Relaxed structures from a DFT study of one NH3 molecule in amorphous sp²-bonded BN

They can include metastable forms, forms that only their symmetry keeps from distorting, and reference structures, such as a clean host or a free molecule. Many lattices were held, and may come from another functional. Learned potentials proposed many of the starting structures, and made any amorphous part.

A cell of the film with one added NH3 (66 B, 3 H and 67 N atoms), relaxed in r2SCAN+rVV10:
136
Lattice="10.7095 0.0371 0.2202 0.0365 11.1966 -0.1122 0.2202 -0.1127 10.8775" pbc="T T T"
N 2.183 4.27 0.029
N 4.51 5.29 0.055
N 5.904 3.207 0.185
N 3.969 1.586 0.277
N 2.657 7.008 0.322
N 6.73 0.849 0.495
B 6.996 2.305 0.528
B 9.307 7.521 0.484
B 9.76 3.069 0.57
B 5.716 4.597 0.611
B 3.441 8.178 0.556
N 8.223 2.96 0.831
N 10.305 1.643 0.857
B 3.529 5.968 0.91
N 5.849 9.735 0.887
B 9.835 9.847 0.902
N 8.524 6.472 1.228
B 2.267 3.547 1.264
N 10.116 8.446 1.262
B 6.588 10.975 1.328
B 0.684 1.576 1.511
B 3.796 1.918 1.672
B 5.572 8.555 1.74
N 9.765 4.216 1.842
N 6.494 5.066 1.761
B 7.156 6.391 1.782
N 4.18 8.156 1.811
N 3.589 3.367 1.892
B 9.589 5.719 1.893
N 1.17 2.915 1.99
B 8.4 3.561 2.062
N 9.649 10.639 2.115
N 1.171 0.398 2.219
N 3.61 5.769 2.36
N 6.504 7.572 2.439
B 0.132 3.749 2.501
B 10.679 7.943 2.559
B 4.088 4.413 2.696
N 10.54 6.48 2.712
N 7.225 11.069 2.651
N 3.622 1.01 2.77
B 3.694 7.129 2.803
B 8.454 10.332 2.856
B 10.702 11.064 2.928
B 2.391 0.301 3.012
B 6.452 4.172 2.988
N 7.665 3.458 3.322
N 0.894 8.53 3.335
N 5.197 4.031 3.62
B 0.312 5.775 3.695
B 5.979 7.66 3.821
B 1.061 9.889 3.921
B 6.769 0.536 3.963
B 4.339 1.255 4.042
N 10.784 4.381 4.007
N 8.585 9.454 3.993
N 2.338 10.628 4.043
B 1.708 7.566 4.108
N 3.142 7.576 4.095
N 6.125 9.03 4.334
N 5.379 0.289 4.404
N 10.63 10.8 4.414
B 8.096 2.682 4.525
B 5.181 10.068 4.638
N 1.073 6.433 4.747
N 5.298 6.734 4.707
B 7.524 8.874 4.745
N 7.736 1.334 4.842
B 4.663 3.578 4.909
B 9.389 10.223 4.909
N 3.947 2.332 4.974
B 4.013 7.284 5.148
B 10.277 4.076 5.291
B 3.026 10.792 5.301
B 5.748 5.63 5.484
N 4.068 9.825 5.51
N 8.903 3.45 5.57
N 7.18 5.641 5.779
B 1.396 5.569 5.909
N 4.741 4.568 5.979
N 7.875 8.182 5.992
N 0.39 4.576 6.097
B 8.201 0.75 6.204
B 3.245 1.973 6.196
N 8.682 10.561 6.157
B 7.888 4.492 6.268
N 2.871 0.582 6.47
B 7.664 6.9 6.542
H 5.935 9.439 6.513
N 3.748 7.649 6.551
B 3.743 9.069 6.681
B 3.499 4.431 6.771
N 2.506 5.562 6.929
B 8.075 9.398 6.978
B 8.943 2.922 7.199
N 3.14 3.019 7.2
N 6.513 9.691 7.312
N 8.283 1.6 7.351
B 2.95 6.885 7.449
N 8.075 4.149 7.607
B 10.663 4.342 7.645
H 6.304 10.634 7.639
B 3.194 0.041 7.8
N 10.31 2.995 7.847
N 8.065 6.688 7.945
N 3.349 9.766 7.899
B 8.641 5.371 8.117
H 6.228 9.089 8.086
N 8.759 9.05 8.34
N 10.055 5.398 8.425
B 3.471 2.463 8.493
B 8.572 1.018 8.634
B 8.779 7.692 8.739
N 3.445 1.019 8.82
N 2.691 7.493 8.769
B 3.31 8.828 9.045
N 7.8 11.116 9.023
B 10.302 2.669 9.221
B 8.847 10.088 9.335
N 4.224 3.293 9.407
B 10.487 6.245 9.446
N 9.606 1.43 9.527
N 5.38 10.868 9.689
N 1.05 5.843 9.841
B 2.191 6.747 9.933
N 9.588 7.292 9.91
B 4.225 0.617 9.978
B 6.703 0.158 10.058
B 1.109 4.467 10.242
N 10.741 3.525 10.293
B 3.769 4.334 10.264
N 3.908 9.041 10.391
B 4.886 2.609 10.519
N 9.72 10.389 10.523
B 5.116 9.824 10.639
B 9.926 0.671 10.72

A cell of the film with one added NH3 (66 B, 3 H and 67 N atoms), relaxed in r2SCAN+rVV10:
136
Lattice="10.7095 0.0371 0.2202 0.0365 11.1966 -0.1122 0.2202 -0.1127 10.8775" pbc="T T T"
N 2.091 4.378 0.104
N 4.487 5.384 0.064
N 5.907 3.296 0.244
N 4.032 1.557 0.329
N 2.666 7.133 0.288
N 6.79 0.945 0.374
B 9.372 7.645 0.441
B 7.03 2.401 0.501
B 3.484 8.282 0.529
B 9.777 3.187 0.56
B 5.725 4.705 0.611
N 10.348 1.759 0.812
N 8.247 3.06 0.834
N 5.888 9.86 0.842
B 3.514 6.097 0.903
B 9.855 9.973 0.863
N 8.597 6.583 1.156
N 10.166 8.575 1.222
B 2.193 3.613 1.306
B 6.614 11.114 1.25
B 0.693 1.651 1.509
B 3.781 1.966 1.675
N 6.545 5.218 1.701
B 7.226 6.533 1.714
B 5.632 8.675 1.686
N 3.55 3.43 1.827
N 9.799 4.332 1.816
N 4.247 8.225 1.774
B 9.643 5.84 1.853
B 8.428 3.692 2.05
N 1.144 2.965 2.076
N 9.648 10.749 2.081
N 1.201 0.453 2.179
N 3.582 5.857 2.342
N 6.618 7.734 2.354
B 0.118 3.848 2.517
B 10.725 8.065 2.528
B 4.072 4.491 2.614
N 7.191 0.077 2.697
N 10.579 6.605 2.681
N 3.613 1.112 2.804
B 3.745 7.216 2.796
B 8.437 10.523 2.821
B 6.481 4.306 2.913
B 10.724 11.149 2.882
B 2.398 0.394 3.027
N 7.7 3.627 3.312
N 0.914 8.648 3.332
N 5.209 4.085 3.459
B 0.332 5.901 3.677
B 6.045 7.833 3.715
B 6.779 0.7 3.927
B 1.093 10.005 3.923
N 10.758 4.52 3.994
N 8.534 9.718 4.023
B 4.351 1.392 4.054
B 1.738 7.673 4.096
N 3.172 7.7 4.074
N 2.354 10.742 4.078
N 6.125 9.194 4.226
N 5.414 0.445 4.405
N 10.664 10.935 4.363
B 8.112 2.839 4.513
N 5.35 6.88 4.546
B 5.214 10.222 4.649
N 1.111 6.535 4.726
N 7.774 1.478 4.818
B 4.676 3.723 4.778
B 7.466 9.135 4.757
N 3.963 2.488 4.946
B 9.428 10.427 4.877
B 4.082 7.428 5.099
B 10.333 4.188 5.294
B 5.821 5.772 5.313
B 3.074 10.946 5.322
N 4.123 9.978 5.518
N 8.907 3.624 5.572
N 7.241 5.893 5.73
N 4.842 4.715 5.765
B 1.52 5.643 5.87
N 0.513 4.622 6.069
N 7.785 8.507 6.068
B 8.219 0.917 6.201
B 3.375 2.158 6.231
B 7.921 4.71 6.221
N 8.832 10.763 6.188
N 2.964 0.754 6.479
B 7.65 7.139 6.535
N 3.876 7.774 6.524
B 3.866 9.201 6.679
N 2.604 5.706 6.861
B 8.434 9.532 6.915
B 3.857 4.66 6.968
B 8.899 3.094 7.174
N 8.228 1.781 7.337
N 3.414 3.164 7.279
B 2.989 7.028 7.376
N 8.037 4.348 7.574
B 10.704 4.465 7.598
H 5.261 6.193 7.631
B 3.26 0.158 7.795
N 10.257 3.15 7.828
N 8.107 6.875 7.896
N 3.405 9.881 7.877
H 5.726 4.689 8.09
N 4.916 5.323 8.05
B 8.677 5.548 8.052
N 10.093 5.563 8.326
N 8.872 9.198 8.277
B 8.547 1.158 8.593
B 3.535 2.536 8.563
N 2.734 7.615 8.721
B 8.831 7.846 8.706
N 3.457 1.094 8.858
N 7.784 -0.012 9
H 4.702 5.556 9.028
B 3.362 8.942 9.013
B 10.244 2.831 9.199
B 8.903 10.245 9.282
B 10.531 6.385 9.371
N 9.56 1.58 9.507
N 4.165 3.321 9.589
N 5.424 10.935 9.602
N 1.081 5.962 9.777
B 6.73 0.236 9.939
B 2.222 6.871 9.879
N 9.641 7.433 9.858
B 4.266 0.657 9.978
B 1.077 4.602 10.236
N 10.693 3.683 10.266
B 3.698 4.358 10.413
N 3.955 9.139 10.363
N 9.744 10.526 10.479
B 4.885 2.644 10.637
B 5.173 9.915 10.578
B 9.935 0.809 10.679

A cell of the film (66 B and 66 N atoms), relaxed in r2SCAN+rVV10:
132
Lattice="10.7095 0.0371 0.2202 0.0365 11.1966 -0.1122 0.2202 -0.1127 10.8775" pbc="T T T"
N 5.794 3.205 0.232
N 3.934 1.372 0.314
N 6.74 0.86 0.442
N 2.538 7.078 0.37
B 6.922 2.353 0.485
N 1.932 4.644 0.473
B 5.628 4.662 0.485
B 9.252 7.585 0.457
B 3.503 8.106 0.548
B 9.757 3.113 0.574
B 3.104 5.696 0.701
N 8.192 3.005 0.782
N 10.314 1.692 0.866
N 5.905 9.725 0.908
B 9.775 9.926 0.871
N 8.538 6.455 1.134
N 10.038 8.521 1.221
B 2.145 3.557 1.338
B 6.572 11.015 1.304
B 0.662 1.571 1.559
B 3.72 1.73 1.639
N 3.569 3.225 1.567
N 6.445 5.103 1.665
B 7.157 6.375 1.71
B 5.647 8.516 1.724
B 9.591 5.725 1.794
N 4.292 8.018 1.763
N 9.75 4.217 1.856
B 8.36 3.573 2.03
N 1.135 2.871 2.144
N 9.57 10.687 2.098
N 1.143 0.361 2.212
N 3.546 5.611 2.2
N 6.624 7.566 2.413
B 10.684 8.014 2.429
B 0.099 3.764 2.532
B 4.048 4.318 2.474
N 10.561 6.531 2.571
B 3.743 6.96 2.655
N 7.163 11.162 2.656
N 3.578 0.948 2.819
B 6.384 4.185 2.847
B 8.376 10.42 2.858
B 10.647 11.079 2.896
B 2.343 0.282 3.052
N 0.917 8.644 3.156
N 7.61 3.51 3.287
N 5.112 3.929 3.406
B 0.255 5.872 3.552
B 5.996 7.618 3.74
B 1.72 7.693 3.908
B 1.031 9.939 3.881
B 6.69 0.531 4.012
N 10.77 4.496 4.026
N 3.094 7.399 3.954
N 8.496 9.588 4.043
B 4.338 1.167 4.051
N 2.292 10.632 4.1
N 6.095 8.96 4.283
N 10.597 10.846 4.377
N 5.331 0.176 4.479
B 8.008 2.737 4.5
N 5.256 6.637 4.539
N 0.849 6.743 4.628
B 4.69 3.545 4.742
B 5.13 9.936 4.684
B 7.442 8.978 4.775
N 7.662 1.391 4.871
N 4.043 2.291 4.931
B 9.366 10.329 4.898
B 3.952 7.096 5.054
B 10.149 4.215 5.266
B 3.065 10.703 5.313
B 5.818 5.64 5.379
N 8.844 3.552 5.543
N 3.985 9.593 5.459
B 0.684 6 5.693
N 4.938 4.492 5.819
N 7.219 5.817 5.769
N 7.764 8.402 6.103
B 8.183 0.845 6.234
B 3.541 1.894 6.223
N 8.763 10.676 6.202
B 7.856 4.626 6.26
N 10.83 4.94 6.399
N 3.112 0.509 6.459
N 3.68 7.365 6.501
B 7.576 7.057 6.6
B 3.722 8.827 6.646
B 8.365 9.457 6.942
B 4.205 4.223 7.055
B 8.911 3.036 7.208
N 3.629 2.879 7.258
N 8.296 1.718 7.352
N 8.008 4.255 7.588
B 10.501 4.504 7.74
B 3.435 11.115 7.669
N 10.312 3.132 7.838
B 3.533 6.618 7.784
N 3.495 9.626 7.86
N 7.977 6.802 7.971
N 3.989 5.254 8.097
B 8.498 5.468 8.191
N 8.753 9.141 8.315
B 8.608 1.12 8.624
B 3.628 2.339 8.597
N 9.874 5.455 8.589
N 3.542 0.886 8.837
N 2.883 7.423 8.822
B 8.704 7.793 8.757
N 7.801 0.003 9.044
B 3.452 8.764 9.053
B 10.346 2.774 9.231
B 8.863 10.204 9.303
N 9.665 1.518 9.502
B 4.256 4.648 9.454
B 10.437 6.361 9.479
N 4.039 3.236 9.62
N 5.475 10.772 9.649
N 1.03 5.959 9.757
N 9.546 7.444 9.896
B 6.732 0.165 9.996
B 4.313 0.495 9.991
B 2.192 6.829 9.95
N 10.786 3.598 10.33
B 1.075 4.638 10.39
N 4.001 8.991 10.408
N 9.727 10.478 10.487
B 5.21 9.762 10.628
B 9.953 0.75 10.699
N 4.738 5.28 10.699
B 4.575 2.692 10.88
